Relaxed structures: Fddd TiGe2(001) on P3221 SiO2(01-11)

5 cells of TiGe2(001) on 3 of SiO2(01-11), with [100] along [2-1-10]; the film is strained by −2.8% and −4.4% in the plane and +2.3% along its normal. The learned potential PET-MAD placed the film on the substrate, for up to three pairs of terminations. DFT then relaxed up to 6 Å on each side of the interface, with the rest of the substrate held and the rest of the film rigid, and the same atoms of each slab alone.

The slab of P3221 SiO2(01-11) alone (108 O and 54 Si atoms), relaxed in r2SCAN+rVV10:
162
Lattice="4.874 0 0 -2.437 20.5212 0 0 0 32" pbc="T T F"
O 3.545 5.478 6.552
O 1.108 12.318 6.552
O -1.329 19.159 6.552
O 1.809 3.472 7.351
O -0.628 10.313 7.351
O 1.808 17.153 7.351
Si 2.731 4.816 7.666
Si 0.294 11.656 7.666
Si -2.143 18.496 7.666
O -0.113 1.616 7.816
O 2.324 8.456 7.816
O -0.113 15.297 7.816
Si 1.31 2.265 8.237
Si 3.747 9.106 8.237
Si 1.31 15.946 8.237
O 2.303 0.99 8.365
O -0.134 7.83 8.365
O 2.303 14.671 8.365
Si 3.807 0.562 8.522
O 1.646 5.864 8.455
Si 1.37 7.403 8.522
O -0.791 12.705 8.455
Si -1.067 14.243 8.522
O 1.646 19.545 8.455
O 3.58 4.306 9.024
O 1.143 11.146 9.024
O -1.294 17.987 9.024
O 1.1 2.708 9.797
O 3.537 9.549 9.797
O 1.1 16.389 9.797
O 4.152 0.84 10.468
O 1.715 7.68 10.468
O -0.722 14.52 10.468
Si 3.594 4.703 10.556
Si 1.157 11.543 10.556
Si -1.28 18.384 10.556
O -0.288 5.973 10.839
O 2.149 12.813 10.839
O -0.288 19.654 10.839
Si 0.173 2.236 10.989
Si 2.61 9.077 10.989
Si 0.173 15.917 10.989
O 2.179 5.136 11.191
O -0.258 11.977 11.191
O 2.179 18.817 11.191
O 4.017 3.386 11.418
Si 1.16 6.329 11.41
O 1.58 10.226 11.418
Si -1.277 13.17 11.41
O -0.857 17.067 11.418
Si 1.16 20.01 11.41
O 1.107 1.922 12.245
O 3.544 8.762 12.245
O 1.107 15.603 12.245
O 1.107 6.646 12.986
O -1.33 13.487 12.986
O 1.107 20.327 12.986
Si 1.132 2.183 13.841
Si 3.569 9.024 13.841
Si 1.132 15.864 13.841
O 4.112 5.115 13.989
O 1.675 11.955 13.989
O -0.762 18.796 13.989
O 2.092 3.445 14.161
O -0.345 10.285 14.161
O 2.092 17.125 14.161
Si 0.173 6.402 14.276
Si 2.61 13.243 14.276
Si 0.173 20.083 14.276
O 4.529 2.519 14.391
O 2.092 9.36 14.391
O -0.345 16.2 14.391
O 1.675 0.849 14.563
O -0.762 7.689 14.563
O 1.675 14.53 14.563
Si 3.569 3.78 14.712
Si 1.132 10.621 14.712
Si -1.305 17.461 14.712
O 1.107 6.158 15.566
O -1.33 12.998 15.566
O 1.107 19.839 15.566
O 3.544 4.042 16.307
O 1.107 10.882 16.307
O -1.33 17.723 16.307
Si 1.132 6.419 17.162
Si -1.305 13.259 17.162
Si 1.132 20.1 17.162
O 1.675 2.51 17.31
O -0.762 9.351 17.31
O 1.675 16.191 17.31
O 4.529 0.84 17.483
O 2.092 7.68 17.483
O -0.345 14.521 17.483
Si 2.61 3.797 17.598
Si 0.173 10.638 17.598
Si 2.61 17.478 17.598
O -0.345 6.755 17.713
O 2.092 13.595 17.713
O -0.345 20.436 17.713
O 1.675 5.085 17.885
O -0.762 11.925 17.885
O 1.675 18.765 17.885
Si 1.132 1.176 18.033
Si 3.569 8.016 18.033
Si 1.132 14.857 18.033
O 3.544 3.553 18.888
O 1.107 10.394 18.888
O -1.33 17.234 18.888
O 1.107 1.437 19.629
O 3.544 8.277 19.629
O 1.107 15.118 19.629
Si 3.577 3.891 20.472
Si 1.134 10.733 20.473
Si -1.312 17.573 20.472
O -0.337 5.184 20.73
O 2.093 12.026 20.736
O -0.356 18.867 20.735
O 2.053 4.201 20.925
O -0.39 11.044 20.924
O 2.036 17.883 20.916
Si 0.258 1.287 20.984
O 1.773 6.809 20.97
Si 2.697 8.135 20.986
O -0.666 13.651 20.984
Si 0.257 14.977 20.986
O 1.758 20.491 20.976
O 4.169 2.564 21.181
O 1.723 9.403 21.178
O -0.72 16.243 21.176
Si 1.113 5.414 21.424
Si -1.331 12.254 21.431
Si 1.096 19.093 21.425
O 1.333 1.231 22.212
O 3.761 8.094 22.225
O 1.324 14.944 22.221
O 3.473 4.225 23.117
O 0.897 5.458 23.057
O 1.026 11.049 23.124
O 3.322 12.287 23.064
O -1.425 17.892 23.124
O 0.879 19.119 23.058
Si 1.175 1.319 23.822
Si 3.601 8.166 23.836
Si 1.151 15.007 23.831
Si -0.426 5.253 23.975
Si 1.994 12.088 23.977
Si -0.446 18.922 23.976
O 4.521 1.75 24.111
O 2.072 8.587 24.136
O -0.381 15.424 24.122
Si 3.597 3.058 24.285
Si 1.146 9.896 24.305
Si -1.305 16.734 24.3
O 3.884 6.687 24.437
O 1.426 13.524 24.426
O -0.997 20.363 24.434
O 2.133 2.426 24.528
O -0.32 9.271 24.553
O 2.103 16.109 24.555
O -0.454 4.161 25.235
O 1.963 11.009 25.248
O -0.48 17.84 25.244

The strained slab of Fddd TiGe2(001) alone (60 Ge and 30 Ti atoms), relaxed in r2SCAN+rVV10:
90
Lattice="4.874 0 0 -2.437 20.5212 0 0 0 25.6" pbc="T T F"
Ge -0.002 1.189 6.783
Ge 3.378 8.507 6.792
Ge 0.864 3.851 6.888
Ge 2.428 5.794 6.868
Ge 0.543 9.821 7.034
Ge 2.69 0.142 7.127
Ge 0.471 12.475 7.136
Ge 2.973 13.722 7.144
Ge -1.659 16.443 7.077
Ge 0.361 17.931 7.111
Ti 2.883 11.006 7.328
Ti 0.663 15.133 7.322
Ti -2.044 19.19 7.321
Ti 3.238 3.161 7.363
Ti 0.052 6.488 7.361
Ge 1.68 2.144 9.294
Ge 1.658 7.575 9.275
Ti 4.148 0.765 9.448
Ti -0.774 8.951 9.419
Ge -0.689 11.72 9.441
Ge -0.728 14.441 9.422
Ge -0.724 19.953 9.445
Ti 1.696 4.854 9.497
Ge 1.661 10.272 9.455
Ti 1.727 13.082 9.504
Ge 1.768 15.851 9.479
Ti -0.715 17.193 9.518
Ge 1.667 18.517 9.474
Ge 4.172 3.487 9.602
Ge 4.066 6.243 9.627
Ge 0.474 0.086 11.692
Ge 2.899 1.453 11.653
Ti 0.514 2.816 11.705
Ge 2.909 4.169 11.723
Ge 0.486 5.56 11.722
Ti 2.867 6.923 11.712
Ge 0.488 8.271 11.654
Ge 2.924 9.651 11.684
Ti 0.482 11.013 11.697
Ge 2.925 12.362 11.696
Ge 0.488 13.761 11.7
Ti 2.935 15.121 11.691
Ge 0.496 16.466 11.711
Ge -1.95 17.889 11.715
Ti 0.482 19.229 11.692
Ti 1.702 0.756 13.914
Ge 4.153 2.112 13.914
Ge 1.687 3.509 13.915
Ti 4.139 4.861 13.914
Ge 1.716 6.216 13.914
Ge -0.75 7.613 13.915
Ti 1.702 8.965 13.914
Ge -0.721 10.32 13.914
Ge 1.687 11.717 13.915
Ti -0.735 13.069 13.914
Ge 1.716 14.425 13.914
Ge -0.75 15.821 13.915
Ti 1.702 17.173 13.914
Ge -0.721 18.529 13.914
Ge 1.687 19.926 13.915
Ti 2.921 2.806 16.07
Ti 0.484 6.91 16.07
Ti 2.921 11.014 16.07
Ti 0.484 15.118 16.07
Ti -1.954 19.223 16.07
Ge 2.887 0.055 16.154
Ge 0.518 1.454 16.155
Ge 0.45 4.159 16.154
Ge 2.955 5.559 16.155
Ge 2.887 8.263 16.154
Ge 0.518 9.663 16.155
Ge 0.45 12.367 16.154
Ge 2.955 13.767 16.155
Ge 2.887 16.472 16.154
Ge 0.518 17.871 16.155
Ti 4.14 0.753 18.278
Ti 1.703 4.857 18.278
Ti -0.734 8.961 18.278
Ti 1.703 13.066 18.278
Ti -0.734 17.17 18.278
Ge 1.798 2.121 18.428
Ge 4.038 3.486 18.428
Ge -0.64 6.225 18.428
Ge 1.601 7.59 18.428
Ge 1.798 10.329 18.428
Ge -0.836 11.694 18.428
Ge -0.639 14.434 18.428
Ge 1.601 15.798 18.428
Ge 1.798 18.538 18.428
Ge -0.836 19.902 18.428
